Relaxed structures: F-43m SiGe(110) on F-43m ScPtSb(110)

4 cells of SiGe(110) on 3 of ScPtSb(110), with [1-10] along [1-1-2]; the film is strained by −0.8% and −0.8% in the plane and +0.6% along its normal. The learned potential PET-MAD placed the film on the substrate, for up to three pairs of terminations. DFT then relaxed up to 6 Å on each side of the interface, with the rest of the substrate held and the rest of the film rigid, and the same atoms of each slab alone.

The interface (Ge48H8Pt30Sb30Sc30Si48), relaxed in r2SCAN+rVV10:
194
Lattice="4.482 6.3384 0 -8.9639 6.3384 0 0 0 60.48" pbc="T T F"
Sb -6.72 6.236 7.525
Sb -2.238 6.236 7.525
Sb 2.244 6.236 7.525
Sc -2.238 3.084 7.805
Sc -6.72 9.422 7.805
Sc -2.238 9.422 7.805
Pt 0.001 1.497 7.888
Pt -4.481 7.836 7.888
Pt 0.001 7.836 7.888
Sc -4.481 6.318 9.938
Sc 0.001 6.318 9.938
Sc -4.481 12.657 9.938
Sb -4.482 3.183 9.957
Sb 0 3.183 9.957
Pt -2.244 4.739 9.954
Pt 2.238 4.739 9.954
Sb -4.482 9.521 9.957
Pt -2.244 11.078 9.954
Pt 0 1.585 12.189
Sc -2.241 3.169 12.189
Sc 2.241 3.169 12.189
Sb -6.723 6.338 12.189
Sb -2.241 6.338 12.189
Sb 2.241 6.338 12.189
Pt -4.482 7.923 12.189
Pt 0 7.923 12.189
Sc -2.241 9.508 12.189
Sc 0 0 14.43
Sb -4.482 3.169 14.43
Sb 0 3.169 14.43
Pt -6.723 4.754 14.43
Pt -2.241 4.754 14.43
Pt 2.241 4.754 14.43
Sc -4.482 6.338 14.43
Sc 0 6.338 14.43
Sb -4.482 9.508 14.43
Pt 0 1.585 16.671
Sc -2.241 3.169 16.671
Sc 2.241 3.169 16.671
Sb -6.723 6.338 16.671
Sb -2.241 6.338 16.671
Sb 2.241 6.338 16.671
Pt -4.482 7.923 16.671
Pt 0 7.923 16.671
Sc -2.241 9.508 16.671
Sc 0 0 18.912
Sb -4.482 3.169 18.912
Sb 0 3.169 18.912
Pt -6.723 4.754 18.912
Pt -2.241 4.754 18.912
Pt 2.241 4.754 18.912
Sc -4.482 6.338 18.912
Sc 0 6.338 18.912
Sb -4.482 9.508 18.912
Pt 0 1.585 21.153
Sc -2.241 3.169 21.153
Sc 2.241 3.169 21.153
Sb -6.723 6.338 21.153
Sb -2.241 6.338 21.153
Sb 2.241 6.338 21.153
Pt -4.482 7.923 21.153
Pt 0 7.923 21.153
Sc -2.241 9.508 21.153
Sb -0.013 3.177 23.381
Pt -2.24 4.75 23.434
Pt 2.237 4.758 23.359
Sc -4.468 6.318 23.39
Sc -0.013 6.343 23.42
Sc 4.475 6.339 23.367
Sb -4.471 9.501 23.368
Sb 0.006 9.497 23.415
Pt -2.234 11.08 23.363
Sc -6.675 9.476 25.535
Pt -0.041 1.6 25.598
Sb 2.253 6.349 25.59
Sb -6.783 6.358 25.556
Pt -4.468 7.878 25.587
Sc -2.266 9.501 25.605
Sc -2.264 3.211 25.741
Pt 0.019 7.934 25.675
Sb -2.198 6.306 25.779
Sb 0.132 3.276 27.666
Pt 2.354 4.778 27.7
Pt -6.9 4.903 27.742
Sc -4.591 6.291 27.785
Sb -4.499 9.502 27.804
Sb -0.081 9.546 27.874
Sc -0.082 0.104 27.995
Sc 0.283 6.529 28.108
Pt -2.077 4.886 28.321
Si -6.288 4.95 30.02
Si 2.015 7.782 30.005
Ge 2 5.369 30.106
Si -3.962 8.073 30.05
Ge -0.195 2.299 30.181
Si -0.468 4.692 30.221
Ge -3.809 5.606 30.197
Ge -1.7 8.893 30.204
Ge -7.674 5.553 31.936
Ge -5.375 8.711 31.949
Si -7.663 7.923 31.965
Si -5.516 11.088 31.958
Ge -3.154 2.345 32.13
Si -0.903 7.925 32.217
Si -3.199 4.74 32.302
Ge -1.018 5.566 32.324
Ge 0.235 2.361 34.009
Si -6.674 4.777 34.009
Ge 2.472 5.542 34.019
Si -4.369 7.935 34.016
Si -2.021 1.589 34.066
Si 0.238 4.735 34.115
Ge -4.437 5.56 34.117
Ge -2.128 8.742 34.079
Ge -3.199 2.378 36.018
Si -3.206 4.761 36.018
Ge -7.681 5.547 36.018
Ge -0.958 5.547 36.018
Si -7.688 7.93 36.018
Si -0.965 7.93 36.018
Ge -5.44 8.716 36.018
Si -5.447 11.099 36.018
Si -2.086 1.592 37.984
Ge 0.163 2.378 37.984
Si -6.567 4.761 37.984
Si 0.155 4.761 37.984
Ge -4.319 5.547 37.984
Ge 2.404 5.547 37.984
Si -4.327 7.93 37.984
Ge -2.078 8.716 37.984
Ge -3.199 2.378 39.951
Si -3.206 4.761 39.951
Ge -7.681 5.547 39.951
Ge -0.958 5.547 39.951
Si -7.688 7.93 39.951
Si -0.965 7.93 39.951
Ge -5.44 8.716 39.951
Si -5.447 11.099 39.951
Si -2.086 1.592 41.917
Ge 0.163 2.378 41.917
Si -6.567 4.761 41.917
Si 0.155 4.761 41.917
Ge -4.319 5.547 41.917
Ge 2.404 5.547 41.917
Si -4.327 7.93 41.917
Ge -2.078 8.716 41.917
Ge -3.199 2.378 43.884
Si -3.206 4.761 43.884
Ge -7.681 5.547 43.884
Ge -0.958 5.547 43.884
Si -7.688 7.93 43.884
Si -0.965 7.93 43.884
Ge -5.44 8.716 43.884
Si -5.447 11.099 43.884
Si -2.086 1.592 45.85
Ge 0.163 2.378 45.85
Si -6.567 4.761 45.85
Si 0.155 4.761 45.85
Ge -4.319 5.547 45.85
Ge 2.404 5.547 45.85
Si -4.327 7.93 45.85
Ge -2.078 8.716 45.85
Ge -3.197 2.377 47.814
Si -3.206 4.762 47.815
Ge -7.679 5.547 47.814
Ge -0.956 5.547 47.814
Si -7.688 7.931 47.815
Si -0.965 7.931 47.815
Ge -5.438 8.716 47.814
Si -5.447 11.101 47.815
Si -2.084 1.593 49.781
Ge 0.165 2.378 49.778
Si -6.566 4.762 49.781
Si 0.157 4.762 49.781
Ge -4.317 5.548 49.778
Ge 2.406 5.548 49.778
Si -4.325 7.931 49.781
Ge -2.076 8.717 49.778
Ge -3.215 2.39 51.715
Si -3.2 4.758 51.729
Ge -7.697 5.56 51.715
Ge -0.974 5.56 51.715
Si -7.682 7.927 51.729
Si -0.959 7.927 51.729
Ge -5.456 8.729 51.715
Si -5.441 11.096 51.729
H 0.553 2.107 52.924
H -3.929 5.276 52.924
H 2.794 5.276 52.924
H -1.688 8.445 52.924
H -2.476 1.867 52.957
H -6.958 5.036 52.957
H -0.235 5.036 52.957
H -4.717 8.205 52.957

The strained slab of F-43m SiGe(110) alone (Ge48H8Si48), relaxed in r2SCAN+rVV10:
104
Lattice="4.482 6.3384 0 -8.9639 6.3384 0 0 0 38.4" pbc="T T F"
Ge 0.366 2.224 7.632
Ge -4.115 5.393 7.631
Ge 2.608 5.394 7.632
Ge -1.874 8.562 7.631
Si -1.726 1.327 8.396
Si -6.208 4.496 8.396
Si 0.515 4.497 8.396
Si -3.967 7.666 8.396
Si -3.223 4.766 9.84
Si -7.705 7.936 9.841
Si -0.982 7.935 9.84
Si -5.464 11.105 9.841
Ge -3.205 2.376 9.907
Ge -7.687 5.546 9.906
Ge -0.964 5.545 9.907
Ge -5.446 8.715 9.906
Si -2.073 1.575 11.888
Ge 0.184 2.356 11.855
Si -6.555 4.745 11.887
Si 0.168 4.745 11.888
Ge -4.297 5.525 11.854
Ge 2.425 5.525 11.855
Si -4.314 7.914 11.887
Ge -2.056 8.694 11.854
Ge -3.193 2.368 13.845
Si -3.201 4.751 13.845
Ge -7.676 5.537 13.845
Ge -0.952 5.537 13.845
Si -7.683 7.92 13.845
Si -0.96 7.92 13.845
Ge -5.434 8.706 13.845
Si -5.442 11.089 13.845
Si -2.08 1.582 15.812
Ge 0.168 2.368 15.812
Si -6.562 4.751 15.812
Si 0.161 4.751 15.812
Ge -4.314 5.537 15.812
Ge 2.409 5.537 15.812
Si -4.321 7.92 15.812
Ge -2.073 8.706 15.812
Ge -3.193 2.368 17.778
Si -3.201 4.751 17.778
Ge -7.676 5.537 17.778
Ge -0.952 5.537 17.778
Si -7.683 7.92 17.778
Si -0.96 7.92 17.778
Ge -5.434 8.706 17.778
Si -5.442 11.089 17.778
Si -2.08 1.582 19.745
Ge 0.168 2.368 19.744
Si -6.562 4.751 19.745
Si 0.161 4.751 19.745
Ge -4.314 5.537 19.744
Ge 2.409 5.537 19.744
Si -4.321 7.92 19.745
Ge -2.073 8.706 19.744
Ge -3.193 2.368 21.711
Si -3.201 4.751 21.711
Ge -7.676 5.537 21.711
Ge -0.952 5.537 21.711
Si -7.683 7.92 21.711
Si -0.96 7.92 21.711
Ge -5.434 8.706 21.711
Si -5.442 11.089 21.711
Si -2.08 1.582 23.678
Ge 0.168 2.368 23.677
Si -6.562 4.751 23.678
Si 0.161 4.751 23.678
Ge -4.314 5.537 23.677
Ge 2.409 5.537 23.677
Si -4.321 7.92 23.678
Ge -2.073 8.706 23.677
Ge -3.192 2.368 25.641
Si -3.201 4.752 25.642
Ge -7.674 5.537 25.641
Ge -0.951 5.537 25.641
Si -7.683 7.922 25.642
Si -0.96 7.922 25.642
Ge -5.433 8.706 25.641
Si -5.442 11.091 25.642
Si -2.079 1.583 27.609
Ge 0.17 2.369 27.605
Si -6.561 4.752 27.609
Si 0.162 4.752 27.609
Ge -4.312 5.538 27.605
Ge 2.411 5.538 27.605
Si -4.32 7.921 27.609
Ge -2.071 8.707 27.605
Ge -3.21 2.381 29.542
Ge -7.692 5.55 29.542
Ge -0.969 5.55 29.542
Ge -5.45 8.719 29.542
Si -3.195 4.748 29.556
Si -7.676 7.917 29.556
Si -0.954 7.917 29.556
Si -5.436 11.087 29.556
H -2.471 1.857 30.784
H 0.559 2.097 30.752
H -6.953 5.026 30.784
H -0.23 5.026 30.784
H -3.923 5.266 30.752
H 2.8 5.266 30.752
H -4.712 8.196 30.784
H -1.682 8.436 30.752
